Relaxed structures: I4/mmm Pt2Si(101) on R-3m Bi(01-12)

8 cells of Pt2Si(101) on 5 of Bi(01-12), with [12-1] along [4-3-11]; the film is strained by +1.3% and −4.9% in the plane and +2.8% along its normal. The learned potential PET-MAD placed the film on the substrate, for up to three pairs of terminations. DFT then relaxed up to 6 Å on each side of the interface, with the rest of the substrate held and the rest of the film rigid, and the same atoms of each slab alone.

The interface (40 Bi, 64 Pt and 32 Si atoms), relaxed in r2SCAN+rVV10:
136
Lattice="-9.0474 4.7916 0 -4.5237 -9.5832 0 0 0 38.4" pbc="T T F"
Bi -9.057 -6.556 7.501
Bi -4.533 -6.556 7.501
Bi -9.057 -1.764 7.501
Bi -4.533 -1.764 7.501
Bi -9.057 3.027 7.501
Bi -11.318 -4.536 7.564
Bi -6.794 -4.536 7.564
Bi -2.271 -4.536 7.564
Bi -6.794 0.256 7.564
Bi -2.271 0.256 7.564
Bi -9.055 -6.973 10.577
Bi -4.531 -6.974 10.577
Bi -11.317 -4.241 10.614
Bi -6.793 -4.241 10.614
Bi -2.27 -4.241 10.614
Bi -9.055 -2.182 10.577
Bi -4.531 -2.182 10.577
Bi -6.793 0.551 10.614
Bi -2.27 0.551 10.614
Bi -9.055 2.61 10.577
Bi -4.512 -6.623 13.816
Bi -9.131 2.986 13.83
Bi -9.105 -6.642 13.857
Bi -6.867 -4.591 13.871
Bi -2.332 -4.565 13.896
Bi -11.398 -4.536 13.908
Bi -9.032 -1.782 13.893
Bi -4.559 -1.732 13.907
Bi -6.856 0.312 13.871
Bi -2.326 0.348 13.936
Bi -5.895 -4.914 16.923
Bi -3.77 -2.646 16.912
Bi -8.224 2.295 16.871
Bi -10.52 -5.018 16.964
Bi -8.31 -2.797 16.974
Bi -1.526 -0.37 16.985
Bi -3.978 -7.603 17.493
Bi -8.226 -7.247 17.463
Bi -6.196 -0.376 17.534
Bi -10.436 -0.02 17.468
Pt -7.415 -4.885 19.288
Pt -9.653 2.295 19.308
Pt -6.206 -8.418 19.372
Pt -3.397 -5.483 19.392
Pt -4.597 -1.833 19.445
Pt -8.47 -1.238 19.35
Pt -5.648 1.702 19.425
Pt -11.387 -4.213 19.47
Si -5.669 -6.209 20.235
Si -9.629 -5.643 20.203
Si -2.83 -3.262 20.198
Si -6.784 -2.701 20.222
Si -10.713 -2.034 20.242
Si -3.914 0.341 20.237
Si -7.924 0.965 20.238
Si -9.044 4.5 20.227
Pt -3.953 -7.628 21.135
Pt -7.865 -7.017 21.1
Pt -5.031 -4.056 21.099
Pt -8.997 -3.46 21.068
Pt -2.204 -1.073 21.07
Pt -6.212 -0.459 21.129
Pt -10.115 0.163 21.107
Pt -7.302 3.129 21.101
Pt -5.632 -6.199 22.746
Pt -9.578 -5.602 22.729
Pt -2.786 -3.209 22.732
Pt -6.764 -2.629 22.724
Pt -10.709 -2.017 22.723
Pt -3.927 0.379 22.715
Pt -7.883 0.986 22.75
Pt -9.025 4.566 22.725
Si -3.875 -7.587 23.608
Si -7.833 -6.989 23.603
Si -5.003 -3.99 23.602
Si -8.962 -3.394 23.599
Si -2.177 -0.995 23.598
Si -6.134 -0.406 23.606
Si -10.092 0.197 23.605
Si -7.266 3.201 23.603
Pt -6.076 -8.367 24.452
Pt -3.249 -5.372 24.452
Pt -7.207 -4.773 24.452
Pt -11.165 -4.174 24.452
Pt -4.38 -1.779 24.452
Pt -8.338 -1.18 24.452
Pt -5.51 1.815 24.452
Pt -9.469 2.414 24.452
Pt -3.77 -7.535 26.097
Pt -7.728 -6.936 26.097
Pt -4.901 -3.941 26.097
Pt -8.859 -3.342 26.097
Pt -2.073 -0.946 26.097
Pt -6.031 -0.347 26.097
Pt -9.99 0.251 26.097
Pt -7.162 3.246 26.097
Si -5.967 -8.314 26.946
Si -3.14 -5.319 26.946
Si -7.098 -4.72 26.946
Si -11.056 -4.121 26.946
Si -4.271 -1.726 26.946
Si -8.229 -1.127 26.946
Si -5.402 1.868 26.946
Si -9.36 2.467 26.946
Pt -5.335 -6.095 27.818
Pt -9.293 -5.496 27.818
Pt -13.251 -4.897 27.818
Pt -2.507 -3.1 27.818
Pt -6.466 -2.501 27.818
Pt -10.424 -1.902 27.818
Pt -3.638 0.493 27.818
Pt -7.597 1.093 27.818
Pt -5.936 -8.265 29.408
Pt -3.109 -5.271 29.408
Pt -7.067 -4.672 29.408
Pt -11.026 -4.073 29.408
Pt -4.24 -1.677 29.408
Pt -8.198 -1.078 29.408
Pt -5.371 1.917 29.408
Pt -9.329 2.516 29.408
Si -5.404 -6.074 30.377
Si -9.362 -5.475 30.377
Si -13.32 -4.876 30.377
Si -2.577 -3.079 30.377
Si -6.535 -2.48 30.377
Si -10.493 -1.881 30.377
Si -3.708 0.515 30.377
Si -7.666 1.114 30.377
Pt -3.664 -7.466 30.97
Pt -7.622 -6.867 30.97
Pt -4.795 -3.872 30.97
Pt -8.753 -3.273 30.97
Pt -1.967 -0.877 30.97
Pt -5.926 -0.278 30.97
Pt -9.884 0.321 30.97
Pt -7.056 3.315 30.97

The strained slab of I4/mmm Pt2Si(101) alone (64 Pt and 32 Si atoms), relaxed in r2SCAN+rVV10:
96
Lattice="-9.0474 4.7916 0 -4.5237 -9.5832 0 0 0 25.6" pbc="T T F"
Pt -6.063 -8.386 7.099
Pt -3.236 -5.391 7.099
Pt -7.194 -4.792 7.099
Pt -11.152 -4.193 7.099
Pt -4.367 -1.797 7.099
Pt -8.325 -1.198 7.099
Pt -5.498 1.797 7.099
Pt -9.456 2.395 7.099
Si -5.459 -6.187 7.719
Si -9.417 -5.588 7.719
Si -2.632 -3.192 7.719
Si -6.59 -2.593 7.719
Si -10.548 -1.994 7.719
Si -3.763 0.402 7.719
Si -7.721 1.001 7.719
Si -8.852 4.595 7.719
Pt -3.789 -7.586 8.655
Pt -7.747 -6.987 8.655
Pt -4.92 -3.993 8.655
Pt -8.878 -3.394 8.655
Pt -2.093 -0.998 8.655
Pt -6.051 -0.399 8.655
Pt -10.009 0.2 8.655
Pt -7.182 3.195 8.655
Pt -5.546 -6.17 10.257
Pt -9.504 -5.572 10.257
Pt -2.719 -3.176 10.257
Pt -6.677 -2.577 10.257
Pt -10.635 -1.978 10.257
Pt -3.85 0.418 10.257
Pt -7.808 1.017 10.257
Pt -8.939 4.611 10.257
Si -3.808 -7.554 11.134
Si -7.766 -6.955 11.134
Si -4.939 -3.96 11.134
Si -8.897 -3.361 11.134
Si -2.111 -0.965 11.134
Si -6.07 -0.366 11.134
Si -10.028 0.233 11.134
Si -7.201 3.227 11.134
Pt -6.019 -8.339 11.979
Pt -3.191 -5.345 11.979
Pt -7.15 -4.746 11.979
Pt -11.108 -4.147 11.979
Pt -4.322 -1.751 11.979
Pt -8.28 -1.152 11.979
Pt -5.453 1.843 11.979
Pt -9.412 2.442 11.979
Pt -3.712 -7.507 13.623
Pt -7.671 -6.908 13.623
Pt -4.843 -3.913 13.623
Pt -8.802 -3.315 13.623
Pt -2.016 -0.919 13.623
Pt -5.974 -0.32 13.623
Pt -9.932 0.279 13.623
Pt -7.105 3.274 13.623
Si -5.91 -8.286 14.473
Si -3.083 -5.292 14.473
Si -7.041 -4.693 14.473
Si -10.999 -4.094 14.473
Si -4.214 -1.698 14.473
Si -8.172 -1.099 14.473
Si -5.345 1.896 14.473
Si -9.303 2.495 14.473
Pt -5.277 -6.067 15.345
Pt -9.236 -5.468 15.345
Pt -13.194 -4.869 15.345
Pt -2.45 -3.073 15.345
Pt -6.408 -2.474 15.345
Pt -10.367 -1.875 15.345
Pt -3.581 0.521 15.345
Pt -7.539 1.12 15.345
Pt -5.879 -8.238 16.934
Pt -3.052 -5.243 16.934
Pt -7.01 -4.644 16.934
Pt -10.968 -4.045 16.934
Pt -4.183 -1.649 16.934
Pt -8.141 -1.05 16.934
Pt -5.314 1.944 16.934
Pt -9.272 2.543 16.934
Si -5.347 -6.046 17.903
Si -9.305 -5.447 17.903
Si -13.263 -4.848 17.903
Si -2.519 -3.051 17.903
Si -6.478 -2.452 17.903
Si -10.436 -1.853 17.903
Si -3.65 0.543 17.903
Si -7.609 1.141 17.903
Pt -3.607 -7.438 18.497
Pt -7.565 -6.839 18.497
Pt -4.737 -3.845 18.497
Pt -8.696 -3.245 18.497
Pt -1.91 -0.85 18.497
Pt -5.868 -0.251 18.497
Pt -9.827 0.348 18.497
Pt -6.999 3.343 18.497
